Relaxed structures from a DFT study of Y in place of Hf at the 180° domain wall on (100) in polar orthorhombic (Pca21) HfO2

They can include metastable forms and reference structures, such as a clean host or a free molecule. Learned potentials proposed many of the starting structures, and made any amorphous part.

The defect with the wall at one place (Hf63O128Y, charge -1), relaxed in r2SCAN+rVV10:
192
Lattice="5.0433 5.0175 0 -5.0433 5.0175 0 0.0001 -0.3324 41.897" pbc="T T T"
O -1.263 3.9 0.128
O 3.78 3.9 0.127
O -3.825 6.084 0.521
O 1.218 6.084 0.521
Hf -0.2 2.415 1.142
Hf -0.2 7.433 1.142
Hf -2.678 4.728 1.482
Hf 2.365 4.728 1.482
O -1.013 5.818 2.108
O 4.03 5.818 2.108
O 1.088 3.362 2.509
O 1.088 8.38 2.509
O -1.442 3.388 2.732
O -1.442 8.405 2.732
O -3.463 5.737 3.215
O 1.58 5.737 3.215
Hf -0.192 4.742 3.765
Hf -0.192 9.759 3.765
Hf 2.34 2.379 4.096
Hf 2.34 7.397 4.096
O -0.907 1.391 4.662
O -0.907 6.409 4.662
O 1.078 3.744 5.139
O 1.078 8.761 5.139
O -1.442 3.748 5.337
O 3.602 3.748 5.337
O -3.413 6.404 5.845
O 1.63 6.404 5.845
Hf -0.188 2.375 6.386
Hf -0.188 7.393 6.386
Hf -2.706 4.712 6.716
Hf 2.337 4.712 6.716
O -0.886 5.692 7.251
O 4.158 5.692 7.25
O 1.085 3.334 7.762
O 1.085 8.352 7.762
O -1.44 3.335 7.949
O -1.44 8.353 7.949
O -3.413 5.686 8.459
O 1.631 5.686 8.459
Hf -0.182 4.69 9.003
Hf -0.181 9.708 9.003
Hf 2.337 2.359 9.335
Hf 2.337 7.376 9.335
O -0.896 1.357 9.864
O -0.896 6.375 9.864
O 1.078 3.713 10.376
O 1.078 8.73 10.376
O -1.44 3.705 10.575
O 3.604 3.705 10.575
O -3.426 6.362 11.047
O 1.617 6.362 11.047
Hf -0.185 2.322 11.624
Hf -0.184 7.339 11.624
Hf -2.716 4.687 11.955
Hf 2.327 4.687 11.955
O -0.941 5.675 12.501
O 4.103 5.675 12.502
O 1.084 3.309 12.976
O 1.084 8.327 12.976
O -1.436 3.291 13.204
O -1.436 8.308 13.205
O -3.543 5.733 13.6
O 1.5 5.732 13.6
Hf -0.153 4.634 14.243
Hf -0.153 9.652 14.243
Hf 2.329 2.311 14.575
Hf 2.329 7.328 14.575
O -1.319 5.961 15.2
O 3.725 5.961 15.2
O -3.797 3.771 15.583
O 1.246 3.771 15.584
O -1.254 3.503 15.812
O -1.254 8.521 15.813
O 1.303 1.305 16.178
O 1.304 6.323 16.179
Hf -2.335 4.96 16.859
Hf 2.709 4.959 16.86
Hf 0.151 2.634 17.19
Hf 0.151 7.652 17.19
O -1.513 1.549 17.779
O -1.516 6.569 17.777
O -3.613 3.987 18.192
O 1.431 3.987 18.192
O -1.088 3.964 18.415
O 3.955 3.963 18.418
O 0.935 1.597 18.881
O 0.934 6.612 18.879
Hf -2.331 2.592 19.478
Hf 2.713 2.591 19.479
Hf -4.866 4.954 19.812
Hf 0.18 4.951 19.808
O -1.628 5.92 20.328
O 3.411 5.924 20.335
O -3.609 3.565 20.82
O 1.436 3.565 20.824
O -1.08 3.562 21.013
O -1.081 8.589 21.018
O 0.883 0.904 21.524
O 0.89 5.922 21.52
Hf -2.343 4.913 22.096
Hf 2.699 4.914 22.099
Hf 0.174 2.584 22.434
Hf 0.17 7.595 22.432
O -1.64 1.595 22.926
O -1.667 6.634 22.894
O -3.614 3.943 23.45
O 1.429 3.944 23.454
O 3.949 3.936 23.633
O -1.09 3.956 23.612
O 0.863 6.585 24.133
O 0.866 1.58 24.156
Hf -2.352 2.572 24.709
Hf 2.697 2.566 24.708
Hf -4.897 4.899 25.054
Hf 0.175 4.897 25.052
O 3.296 5.834 25.516
O -1.606 5.915 25.482
O -3.66 3.482 26.049
O 1.446 3.513 26.104
O -1.049 3.443 26.185
O -1.093 8.549 26.276
O 0.705 0.865 26.771
O 0.831 5.846 26.822
Hf 2.691 4.881 27.325
Y -2.365 4.901 27.357
Hf 0.147 2.561 27.659
Hf 0.177 7.572 27.677
O -1.703 1.587 28.174
O -1.59 6.693 28.238
O 1.445 3.897 28.732
O -3.649 3.834 28.816
O 3.95 3.993 28.907
O -1.049 3.836 28.979
O 0.91 1.516 29.411
O 0.88 6.522 29.455
Hf 2.718 2.543 29.928
Hf -2.354 2.507 29.957
Hf 0.182 4.843 30.294
Hf -4.84 4.854 30.287
O -1.656 5.834 30.83
O 3.409 5.841 30.845
O -3.596 3.473 31.392
O 1.44 3.481 31.365
O -1.071 8.49 31.527
O -1.081 3.48 31.567
O 0.883 0.812 32.074
O 0.884 5.823 32.086
Hf -2.334 4.847 32.565
Hf 2.712 4.842 32.558
Hf 0.19 2.512 32.905
Hf 0.195 7.529 32.906
O -1.631 1.509 33.465
O -1.629 6.534 33.459
O -3.588 3.868 33.989
O 1.456 3.865 33.982
O -1.072 3.866 34.168
O 3.972 3.869 34.154
O 0.891 1.513 34.687
O 0.888 6.533 34.688
Hf -2.326 2.487 35.187
Hf 2.718 2.488 35.183
Hf -4.84 4.821 35.518
Hf 0.203 4.822 35.519
O -1.619 5.815 36.083
O 3.424 5.814 36.085
O -3.585 3.451 36.595
O 1.458 3.451 36.592
O -1.063 3.453 36.788
O -1.063 8.469 36.783
O 0.917 0.785 37.273
O 0.917 5.802 37.274
Hf -2.325 4.821 37.806
Hf 2.719 4.82 37.805
Hf 0.208 2.46 38.138
Hf 0.208 7.478 38.138
O -1.565 1.459 38.718
O -1.565 6.477 38.718
O -3.584 3.81 39.196
O 1.459 3.809 39.195
O -1.073 3.838 39.417
O 3.971 3.838 39.416
O 1.026 1.384 39.828
O 1.025 6.402 39.828
Hf -2.348 2.467 40.422
Hf 2.696 2.467 40.422
Hf -4.828 4.782 40.76
Hf 0.215 4.782 40.76
O -1.207 1.111 41.414
O -1.207 6.128 41.414
O 1.276 3.298 41.798
O 1.276 8.316 41.799

The defect with the wall at one place (Hf63O128Y, charge -1), relaxed in r2SCAN+rVV10:
192
Lattice="5.0433 5.0175 0 -5.0433 5.0175 0 0.0001 -0.3324 41.897" pbc="T T T"
O -1.286 3.883 0.098
O 3.757 3.882 0.098
O -3.845 6.08 0.464
O 1.198 6.08 0.464
Hf -0.206 2.426 1.141
Hf -0.205 7.443 1.141
Hf -2.691 4.752 1.471
Hf 2.352 4.75 1.472
O -1.027 5.837 2.065
O 4.015 5.837 2.064
O 1.072 3.4 2.477
O 1.073 8.418 2.472
O -1.452 3.422 2.7
O -1.453 8.44 2.704
O -3.475 5.792 3.165
O 1.567 5.79 3.164
Hf -0.21 4.794 3.76
Hf 4.834 4.795 3.759
Hf 2.325 2.432 4.093
Hf 2.325 7.449 4.09
O -0.91 1.464 4.617
O -0.913 6.479 4.62
O 1.069 3.821 5.109
O 1.069 8.835 5.096
O -1.459 3.824 5.296
O 3.584 3.821 5.304
O -3.429 6.483 5.811
O 1.617 6.475 5.805
Hf -0.199 2.474 6.377
Hf -0.193 7.492 6.377
Hf -2.709 4.807 6.713
Hf 2.332 4.801 6.72
O -0.89 5.795 7.215
O 4.152 5.788 7.202
O 1.073 3.434 7.748
O 1.083 8.46 7.708
O -1.447 3.434 7.892
O -1.439 8.46 7.919
O -3.391 5.798 8.447
O 1.63 5.805 8.432
Hf -0.204 4.816 8.995
Hf 4.861 4.806 8.988
Hf 2.354 7.485 9.325
Hf 2.325 2.503 9.353
O -0.882 1.464 9.83
O -0.911 6.493 9.875
O 1.05 8.813 10.3
O 1.095 3.953 10.372
O -1.394 3.795 10.466
O 3.6 3.858 10.55
O 1.589 1.635 11.042
O 1.702 6.565 11.108
Hf -0.177 2.516 11.604
Hf -0.146 7.539 11.623
Y -2.678 4.862 11.924
Hf 2.355 4.842 11.957
O -0.829 0.789 12.46
O -0.708 5.844 12.511
O 1.095 3.491 13.006
O 1.05 8.422 13.097
O -1.383 3.441 13.229
O -1.445 8.49 13.176
O 1.748 5.795 13.767
O -3.433 5.874 13.803
Hf -0.147 4.86 14.226
Hf 4.871 4.858 14.23
Hf 2.349 2.528 14.574
Hf 2.353 7.552 14.572
O -0.858 1.533 15.144
O -0.859 6.563 15.122
O -3.952 3.917 15.673
O 1.094 3.898 15.652
O -1.43 3.908 15.823
O 3.614 3.907 15.82
O 1.677 1.581 16.395
O 1.652 6.579 16.365
Hf -0.17 2.539 16.845
Hf -0.173 7.561 16.844
Hf -2.696 4.875 17.187
Hf 2.349 4.875 17.183
O -0.871 0.851 17.746
O -0.864 5.867 17.741
O 1.083 3.527 18.271
O 1.083 8.536 18.275
O -1.433 3.516 18.439
O 3.609 3.516 18.437
O -3.386 5.867 18.983
O 1.66 5.87 18.976
Hf -0.177 4.902 19.462
Hf 4.864 4.899 19.465
Hf -2.704 2.564 19.802
Hf 2.338 2.563 19.8
O -0.871 1.583 20.358
O -0.872 6.602 20.356
O -3.96 3.94 20.883
O 1.084 3.94 20.88
O -1.439 3.944 21.054
O 3.604 3.944 21.054
O 1.643 1.598 21.584
O 1.64 6.614 21.582
Hf -0.18 2.584 22.082
Hf -0.18 7.601 22.082
Hf -2.709 4.912 22.417
Hf 2.334 4.912 22.416
O -0.896 0.903 22.977
O -0.896 5.92 22.977
O 1.073 3.565 23.488
O 1.072 8.582 23.489
O -1.444 3.566 23.683
O 3.599 3.566 23.683
O -3.425 5.924 24.167
O 1.619 5.925 24.167
Hf -0.188 4.954 24.704
Hf 4.855 4.954 24.704
Hf -2.722 2.591 25.036
Hf 2.321 2.591 25.036
O -0.945 1.596 25.62
O -0.946 6.614 25.62
O -3.966 3.964 26.086
O 1.077 3.964 26.086
O -1.442 3.985 26.313
O 3.601 3.985 26.313
O 1.501 1.548 26.72
O 1.5 6.565 26.72
Hf -0.161 2.636 27.324
Hf -0.162 7.653 27.324
Hf -2.72 4.961 27.654
Hf 2.323 4.961 27.654
O -1.318 1.308 28.321
O -1.318 6.325 28.321
O 1.24 3.505 28.69
O 1.241 8.522 28.69
O -1.26 3.771 28.923
O 3.784 3.771 28.923
O -3.739 5.964 29.298
O 1.305 5.964 29.298
Hf -2.343 2.314 29.94
Hf -2.343 7.331 29.94
Hf -4.903 4.638 30.27
Hf 0.14 4.638 30.27
O -1.513 5.735 30.901
O 3.53 5.735 30.901
O 1.421 3.292 31.297
O 1.421 8.31 31.297
O -1.098 3.315 31.532
O -1.098 8.332 31.532
O -4.112 5.681 31.994
O 0.931 5.68 31.994
Hf -2.341 4.69 32.56
Hf 2.703 4.69 32.56
Hf 0.171 2.322 32.889
Hf 0.171 7.339 32.889
O -1.626 6.361 33.458
O 3.418 6.361 33.458
O -3.619 3.707 33.924
O 1.424 3.707 33.924
O -1.094 3.71 34.135
O 3.95 3.71 34.135
O 0.893 1.353 34.629
O 0.893 6.37 34.629
Hf -2.352 2.363 35.184
Hf -2.352 7.38 35.183
Hf -4.874 4.692 35.508
Hf 0.169 4.692 35.508
O -1.63 5.7 36.053
O 3.413 5.7 36.053
O -3.617 3.343 36.548
O 1.426 3.343 36.549
O -1.099 3.348 36.76
O -1.099 8.366 36.76
O 0.894 0.695 37.224
O 0.895 5.712 37.224
Hf -2.352 4.733 37.803
Hf 2.691 4.732 37.802
Hf 0.178 2.364 38.132
Hf 0.178 7.382 38.132
O -1.594 1.375 38.687
O -1.594 6.393 38.687
O -3.623 3.741 39.152
O 1.42 3.741 39.153
O -1.103 3.762 39.387
O 3.94 3.761 39.388
O 1.006 1.318 39.781
O 1.006 6.336 39.78
Hf -2.386 2.419 40.421
Hf 2.657 2.419 40.422
Hf -4.87 4.742 40.752
Hf 0.174 4.742 40.752
O -1.221 1.093 41.382
O -1.221 6.11 41.382
O 1.257 3.283 41.762
O 1.257 8.301 41.761

The defect with the wall at one place (Hf63O128Y, charge -1), relaxed in r2SCAN+rVV10:
192
Lattice="5.0433 5.0175 0 -5.0433 5.0175 0 0.0001 -0.3324 41.897" pbc="T T T"
O -1.265 3.901 0.117
O 3.779 3.901 0.117
O -3.826 6.086 0.506
O 1.217 6.086 0.506
Hf -0.203 2.416 1.142
Hf -0.203 7.434 1.142
Hf -2.683 4.73 1.48
Hf 2.361 4.73 1.48
O -1.016 5.818 2.092
O 4.027 5.818 2.092
O 1.084 3.362 2.497
O 1.084 8.38 2.497
O -1.447 3.39 2.721
O -1.447 8.407 2.721
O -3.468 5.739 3.2
O 1.576 5.739 3.2
Hf -0.196 4.742 3.764
Hf -0.196 9.759 3.764
Hf 2.336 2.38 4.096
Hf 2.336 7.397 4.096
O -0.911 1.393 4.647
O -0.911 6.411 4.647
O 1.074 3.745 5.127
O 1.073 8.763 5.127
O -1.447 3.748 5.325
O 3.597 3.748 5.326
O -3.418 6.404 5.831
O 1.625 6.404 5.831
Hf -0.193 2.377 6.385
Hf -0.193 7.394 6.385
Hf -2.71 4.714 6.715
Hf 2.333 4.714 6.715
O -0.89 5.693 7.236
O 4.154 5.693 7.236
O 1.081 3.335 7.751
O 1.081 8.352 7.75
O -1.444 3.338 7.937
O -1.444 8.356 7.938
O -3.417 5.689 8.445
O 1.626 5.689 8.445
Hf -0.186 4.69 9.003
Hf -0.186 9.708 9.002
Hf 2.333 2.359 9.334
Hf 2.333 7.376 9.334
O -0.9 1.359 9.85
O -0.899 6.377 9.849
O 1.074 3.716 10.365
O 1.074 8.733 10.364
O -1.444 3.706 10.563
O 3.6 3.705 10.564
O -3.431 6.363 11.033
O 1.614 6.362 11.034
Hf -0.189 2.324 11.623
Hf -0.189 7.342 11.624
Hf -2.72 4.69 11.954
Hf 2.324 4.689 11.956
O -0.944 5.675 12.486
O 4.099 5.677 12.489
O 1.08 3.309 12.967
O 1.079 8.329 12.964
O -1.441 3.293 13.192
O -1.44 8.311 13.196
O -3.547 5.737 13.584
O 1.492 5.736 13.584
Hf -0.156 4.633 14.242
Hf -0.155 9.655 14.245
Hf 2.324 2.312 14.576
Hf 2.324 7.329 14.572
O -1.326 5.96 15.183
O 3.713 5.959 15.187
O -3.802 3.768 15.571
O 1.241 3.773 15.577
O -1.259 3.501 15.8
O -1.259 8.527 15.804
O 1.283 1.3 16.158
O 1.298 6.321 16.163
Hf -2.344 4.958 16.856
Hf 2.7 4.96 16.861
Hf 0.147 2.634 17.192
Hf 0.143 7.643 17.189
O -1.545 6.587 17.739
O -1.513 1.549 17.773
O -3.622 3.983 18.181
O 1.425 3.981 18.188
O -1.094 3.982 18.394
O 3.947 3.957 18.415
O 0.93 1.591 18.879
O 0.922 6.594 18.855
Hf -2.345 2.601 19.472
Hf 2.708 2.592 19.475
Hf 0.177 4.945 19.814
Hf -4.9 4.953 19.812
O 3.317 5.884 20.31
O -1.571 5.973 20.289
O -3.662 3.529 20.792
O 1.448 3.56 20.851
O -1.047 3.484 20.956
O -1.09 8.594 21.052
O 0.728 0.92 21.518
O 0.851 5.896 21.577
Y -2.365 4.935 22.125
Hf 2.693 4.919 22.095
Hf 0.147 2.599 22.423
Hf 0.174 7.607 22.439
O -1.689 1.62 22.948
O -1.581 6.723 23.014
O 1.442 3.928 23.494
O -3.653 3.865 23.577
O -1.051 3.874 23.747
O 3.947 4.027 23.679
O 0.915 1.546 24.172
O 0.887 6.552 24.216
Hf -2.354 2.541 24.724
Hf 2.717 2.577 24.695
Hf -4.841 4.889 25.053
Hf 0.18 4.88 25.061
O -1.655 5.869 25.599
O 3.409 5.877 25.614
O 1.438 3.518 26.132
O -3.598 3.509 26.158
O -1.083 3.514 26.332
O -1.073 8.524 26.294
O 0.88 0.849 26.842
O 0.881 5.859 26.854
Hf -2.335 4.882 27.332
Hf 2.71 4.877 27.325
Hf 0.187 2.549 27.672
Hf 0.192 7.567 27.673
O -1.639 1.549 28.228
O -1.637 6.574 28.222
O -3.59 3.904 28.76
O 1.454 3.901 28.752
O -1.073 3.905 28.928
O 3.971 3.908 28.915
O 0.878 1.552 29.461
O 0.876 6.572 29.463
Hf -2.329 2.522 29.95
Hf 2.715 2.523 29.946
Hf -4.847 4.858 30.288
Hf 0.196 4.858 30.288
O -1.641 5.837 30.836
O 3.403 5.836 30.837
O -3.592 3.481 31.368
O 1.452 3.481 31.365
O -1.068 3.479 31.534
O -1.068 8.495 31.529
O 0.885 0.806 32.071
O 0.885 5.823 32.072
Hf -2.329 4.842 32.565
Hf 2.715 4.841 32.564
Hf 0.196 2.51 32.904
Hf 0.196 7.528 32.903
O -1.63 1.516 33.449
O -1.63 6.535 33.448
O -3.587 3.866 33.976
O 1.456 3.866 33.975
O -1.071 3.867 34.15
O 3.973 3.867 34.148
O 0.891 1.513 34.674
O 0.891 6.531 34.674
Hf -2.325 2.488 35.185
Hf 2.719 2.488 35.185
Hf -4.84 4.822 35.517
Hf 0.203 4.822 35.517
O -1.62 5.812 36.069
O 3.423 5.812 36.069
O -3.586 3.45 36.582
O 1.457 3.45 36.582
O -1.063 3.454 36.775
O -1.063 8.471 36.774
O 0.917 0.787 37.259
O 0.917 5.804 37.259
Hf -2.326 4.821 37.805
Hf 2.717 4.821 37.805
Hf 0.206 2.459 38.137
Hf 0.207 7.477 38.137
O -1.567 1.461 38.703
O -1.567 6.479 38.703
O -3.586 3.811 39.184
O 1.457 3.811 39.184
O -1.074 3.838 39.406
O 3.969 3.838 39.406
O 1.025 1.383 39.813
O 1.025 6.401 39.813
Hf -2.35 2.47 40.42
Hf 2.693 2.47 40.42
Hf -4.83 4.784 40.759
Hf 0.213 4.784 40.759
O -1.207 1.114 41.398
O -1.207 6.131 41.398
O 1.275 3.299 41.787
O 1.275 8.316 41.787

The defect with the wall at one place (Hf63O128Y, charge -1), relaxed in r2SCAN+rVV10:
192
Lattice="5.0433 5.0175 0 -5.0433 5.0175 0 0.0001 -0.3324 41.897" pbc="T T T"
O -1.27 3.898 0.118
O 3.773 3.898 0.118
O -3.833 6.091 0.494
O 1.21 6.091 0.494
Hf -0.19 2.438 1.144
Hf -0.19 7.456 1.144
Hf -2.675 4.761 1.475
Hf 2.369 4.761 1.475
O -1.017 5.855 2.091
O 4.026 5.855 2.091
O 1.085 3.416 2.496
O 1.085 8.433 2.496
O -1.439 3.436 2.724
O -1.439 8.454 2.724
O -3.463 5.803 3.193
O 1.581 5.803 3.193
Hf -0.198 4.813 3.763
Hf 4.846 4.813 3.763
Hf 2.334 2.448 4.095
Hf 2.334 7.466 4.095
O -0.904 1.475 4.645
O -0.904 6.493 4.645
O 1.077 3.834 5.126
O 1.077 8.852 5.126
O -1.45 3.838 5.322
O 3.594 3.838 5.322
O -3.421 6.501 5.833
O 1.622 6.5 5.833
Hf -0.191 2.488 6.383
Hf -0.191 7.506 6.383
Hf -2.708 4.817 6.715
Hf 2.335 4.817 6.715
O -0.891 5.809 7.231
O 4.152 5.809 7.231
O 1.075 3.46 7.754
O 1.075 8.478 7.753
O -1.445 3.462 7.932
O -1.445 8.48 7.933
O -3.407 5.82 8.45
O 1.637 5.819 8.45
Hf -0.193 4.842 8.998
Hf 4.851 4.842 8.997
Hf 2.33 2.501 9.335
Hf 2.33 7.518 9.335
O -0.885 1.527 9.839
O -0.885 6.545 9.838
O -3.968 3.885 10.366
O 1.076 3.886 10.368
O -1.45 3.879 10.544
O 3.594 3.879 10.546
O 1.626 1.532 11.058
O 1.627 6.549 11.058
Hf -0.19 2.53 11.618
Hf -0.19 7.548 11.618
Hf -2.715 4.859 11.949
Hf 2.329 4.857 11.951
O -0.901 0.84 12.457
O -0.901 5.855 12.452
O 1.069 3.5 12.981
O 1.068 8.521 12.976
O -1.45 3.512 13.169
O 3.593 3.515 13.176
O -3.431 5.874 13.646
O 1.608 5.873 13.642
Hf -0.196 4.895 14.235
Hf 4.849 4.898 14.241
Hf 2.319 2.53 14.577
Hf 2.316 7.547 14.566
O -0.953 1.548 15.095
O -0.943 6.567 15.085
O -3.971 3.907 15.573
O 1.073 3.915 15.584
O -1.452 3.932 15.796
O 3.596 3.927 15.81
O 1.469 1.481 16.196
O 1.501 6.501 16.196
Hf -0.171 2.598 16.852
Hf -0.153 7.6 16.856
Hf -2.731 4.911 17.189
Hf 2.318 4.906 17.2
O -1.317 1.256 17.809
O -1.355 6.297 17.761
O 1.236 3.432 18.193
O 1.235 8.463 18.18
O -1.267 3.737 18.403
O 3.781 3.713 18.421
O -3.724 5.894 18.812
O 1.273 5.911 18.765
Hf -2.35 2.267 19.467
Hf -2.328 7.275 19.476
Hf 0.157 4.566 19.812
Hf 0.116 9.602 19.811
O 3.421 5.615 20.364
O -1.425 5.735 20.35
O 1.463 3.231 20.835
O 1.382 8.203 20.777
O -1.043 3.166 20.958
O -1.084 8.287 21.075
O 0.782 0.63 21.474
O 0.908 5.585 21.554
Y -2.355 4.639 22.109
Hf 2.712 4.628 22.097
Hf 0.163 2.278 22.422
Hf 0.183 7.273 22.433
O 3.387 6.333 22.971
O -1.56 6.407 23.039
O 1.446 3.631 23.481
O -3.653 3.573 23.556
O -1.042 3.591 23.74
O -1.09 8.749 23.688
O 0.936 1.255 24.161
O 0.917 6.261 24.206
Hf -2.346 2.28 24.722
Hf -2.321 7.33 24.697
Hf 0.204 9.632 25.047
Hf 0.181 4.608 25.055
O -1.636 5.618 25.607
O 3.428 5.626 25.616
O 1.444 3.273 26.127
O 1.452 8.283 26.151
O -1.082 3.268 26.333
O -1.072 8.278 26.299
O -4.158 5.631 26.835
O 0.886 5.625 26.848
Hf -2.329 4.657 27.331
Hf 2.716 4.654 27.323
Hf 0.193 2.315 27.67
Hf 0.197 7.333 27.672
O 3.403 6.349 28.23
O -1.637 6.356 28.227
O 1.451 3.692 28.747
O -3.593 3.695 28.755
O -1.07 3.697 28.926
O -1.069 8.717 28.914
O 0.885 1.35 29.46
O 0.883 6.37 29.463
Hf -2.331 2.335 29.948
Hf -2.331 7.354 29.945
Hf -4.851 4.664 30.286
Hf 0.192 4.664 30.286
O -1.635 5.66 30.836
O 3.41 5.659 30.837
O 1.454 3.312 31.364
O 1.454 8.329 31.366
O -1.072 3.309 31.535
O -1.072 8.325 31.531
O 0.881 0.644 32.069
O 0.881 5.662 32.07
Hf -2.328 4.693 32.564
Hf 2.715 4.692 32.564
Hf 0.195 2.353 32.903
Hf 0.196 7.371 32.903
O -1.637 1.375 33.45
O -1.637 6.394 33.45
O -3.594 3.733 33.973
O 1.449 3.733 33.973
O -1.072 3.734 34.148
O 3.972 3.734 34.147
O 0.892 1.388 34.674
O 0.892 6.405 34.674
Hf -2.332 2.377 35.184
Hf -2.332 7.394 35.183
Hf -4.848 4.705 35.517
Hf 0.195 4.705 35.517
O -1.619 5.711 36.069
O 3.424 5.711 36.069
O -3.589 3.355 36.581
O 1.454 3.355 36.581
O -1.073 3.36 36.776
O -1.073 8.377 36.776
O 0.907 0.7 37.259
O 0.907 5.718 37.259
Hf -2.33 4.746 37.804
Hf 2.713 4.746 37.804
Hf 0.202 2.382 38.137
Hf 0.202 7.399 38.137
O -1.577 1.391 38.71
O -1.577 6.409 38.71
O -3.6 3.758 39.179
O 1.443 3.758 39.179
O -1.081 3.779 39.406
O 3.962 3.779 39.406
O 1.02 1.34 39.812
O 1.02 6.357 39.812
Hf -2.364 2.432 40.424
Hf 2.679 2.432 40.424
Hf -4.849 4.756 40.755
Hf 0.195 4.756 40.755
O -1.207 1.103 41.409
O -1.207 6.12 41.409
O 1.274 3.297 41.784
O 1.274 8.314 41.784

The defect with the wall at one place (Hf63O128Y, charge -1), relaxed in r2SCAN+rVV10:
192
Lattice="5.0433 5.0175 0 -5.0433 5.0175 0 0.0001 -0.3324 41.897" pbc="T T T"
O -1.27 3.898 0.116
O 3.773 3.898 0.116
O -3.832 6.083 0.506
O 1.212 6.083 0.506
Hf -0.207 2.415 1.141
Hf -0.207 7.432 1.141
Hf -2.687 4.729 1.48
Hf 2.356 4.729 1.48
O -1.02 5.816 2.091
O 4.023 5.816 2.091
O 1.079 3.363 2.498
O 1.079 8.38 2.498
O -1.452 3.389 2.72
O -1.452 8.406 2.72
O -3.471 5.74 3.201
O 1.572 5.74 3.201
Hf -0.202 4.744 3.764
Hf -0.202 9.761 3.764
Hf 2.33 2.382 4.097
Hf 2.33 7.4 4.097
O -0.913 1.399 4.645
O -0.913 6.416 4.645
O 1.067 3.749 5.129
O 1.067 8.767 5.129
O -1.453 3.754 5.322
O 3.59 3.753 5.322
O -3.42 6.41 5.835
O 1.623 6.41 5.835
Hf -0.199 2.383 6.384
Hf -0.199 7.401 6.384
Hf -2.715 4.717 6.716
Hf 2.328 4.717 6.717
O -0.889 5.693 7.231
O 4.155 5.693 7.231
O 1.073 3.34 7.755
O 1.073 8.358 7.755
O -1.453 3.341 7.929
O -1.453 8.359 7.93
O -3.411 5.691 8.455
O 1.632 5.691 8.455
Hf -0.193 4.699 8.998
Hf -0.193 9.716 8.998
Hf 2.33 2.367 9.337
Hf 2.33 7.384 9.337
O -0.885 1.383 9.835
O -0.885 6.401 9.834
O 1.07 3.731 10.372
O 1.07 8.748 10.371
O -1.45 3.727 10.54
O 3.594 3.726 10.542
O -3.405 6.391 11.065
O 1.638 6.39 11.065
Hf -0.195 2.352 11.615
Hf -0.194 7.369 11.615
Hf -2.715 4.69 11.953
Hf 2.329 4.689 11.953
O -0.883 5.662 12.446
O 4.16 5.663 12.447
O 1.074 3.305 12.983
O 1.073 8.324 12.979
O -1.45 3.313 13.152
O -1.45 8.333 13.158
O -3.415 5.662 13.672
O 1.628 5.66 13.67
Hf -0.191 4.665 14.234
Hf -0.19 9.681 14.236
Hf 2.329 2.337 14.572
Hf 2.328 7.352 14.565
O -0.9 1.338 15.068
O -0.896 6.361 15.062
O 1.071 3.702 15.597
O 1.07 8.711 15.586
O -1.448 3.684 15.772
O 3.595 3.682 15.795
O -3.438 6.343 16.255
O 1.618 6.343 16.259
Hf -0.196 2.31 16.851
Hf -0.19 7.317 16.861
Hf -2.726 4.666 17.178
Hf 2.323 4.672 17.201
O -0.946 5.645 17.691
O 4.101 5.665 17.718
O 1.075 3.28 18.202
O 1.071 8.311 18.183
O -1.459 3.27 18.4
O -1.44 8.307 18.433
O -3.525 5.702 18.809
O 1.473 5.722 18.808
Hf -0.175 4.609 19.475
Hf -0.141 9.64 19.486
Hf 2.326 2.301 19.809
Hf 2.321 7.3 19.8
O 3.652 5.874 20.413
O -1.271 5.996 20.385
O -3.851 3.691 20.789
O 1.267 3.81 20.818
O -1.21 3.405 20.977
O -1.267 8.484 21.089
O 1.181 1.327 21.296
O 1.321 6.309 21.452
Y -2.391 4.936 22.116
Hf 2.694 4.921 22.098
Hf 0.13 2.614 22.396
Hf 0.142 7.606 22.427
O -1.504 1.513 23.036
O -1.454 6.593 23.109
O 1.433 3.897 23.449
O -3.662 3.829 23.547
O 3.935 3.978 23.699
O -1.062 3.865 23.753
O 0.991 1.478 24.099
O 0.983 6.482 24.161
Hf -2.333 2.513 24.713
Hf 2.72 2.54 24.691
Hf -4.84 4.878 25.041
Hf 0.177 4.88 25.049
O -1.617 5.873 25.638
O 3.449 5.875 25.642
O -3.596 3.498 26.133
O 1.435 3.508 26.102
O -1.082 3.499 26.335
O -1.072 8.51 26.3
O 0.905 0.847 26.816
O 0.902 5.856 26.835
Hf -2.331 4.862 27.332
Hf 2.713 4.859 27.322
Hf 0.186 2.529 27.664
Hf 0.191 7.547 27.665
O -1.627 1.524 28.234
O -1.624 6.548 28.233
O -3.595 3.883 28.748
O 1.45 3.879 28.738
O -1.075 3.885 28.929
O 3.968 3.889 28.917
O 0.885 1.528 29.451
O 0.884 6.549 29.455
Hf -2.33 2.504 29.948
Hf 2.714 2.505 29.944
Hf -4.85 4.841 30.284
Hf 0.193 4.842 30.284
O -1.638 5.823 30.838
O 3.406 5.822 30.839
O -3.594 3.468 31.362
O 1.449 3.469 31.358
O -1.071 3.464 31.534
O -1.071 8.48 31.529
O 0.886 0.794 32.066
O 0.886 5.811 32.068
Hf -2.331 4.828 32.563
Hf 2.712 4.827 32.563
Hf 0.193 2.495 32.901
Hf 0.193 7.513 32.901
O -1.631 1.502 33.448
O -1.632 6.52 33.448
O -3.591 3.853 33.973
O 1.452 3.852 33.972
O -1.073 3.854 34.148
O 3.97 3.854 34.147
O 0.889 1.5 34.672
O 0.889 6.518 34.672
Hf -2.328 2.477 35.184
Hf 2.715 2.477 35.183
Hf -4.844 4.81 35.516
Hf 0.199 4.811 35.516
O -1.623 5.802 36.068
O 3.42 5.802 36.068
O -3.59 3.441 36.58
O 1.454 3.441 36.58
O -1.067 3.444 36.774
O -1.067 8.462 36.773
O 0.913 0.778 37.258
O 0.913 5.795 37.258
Hf -2.33 4.812 37.804
Hf 2.713 4.812 37.803
Hf 0.202 2.45 38.137
Hf 0.202 7.468 38.137
O -1.572 1.454 38.702
O -1.572 6.471 38.702
O -3.591 3.805 39.182
O 1.452 3.805 39.182
O -1.078 3.831 39.405
O 3.965 3.831 39.405
O 1.02 1.378 39.812
O 1.02 6.395 39.812
Hf -2.356 2.465 40.42
Hf 2.688 2.465 40.42
Hf -4.836 4.779 40.759
Hf 0.208 4.779 40.759
O -1.212 1.11 41.398
O -1.212 6.128 41.398
O 1.27 3.296 41.787
O 1.27 8.313 41.787
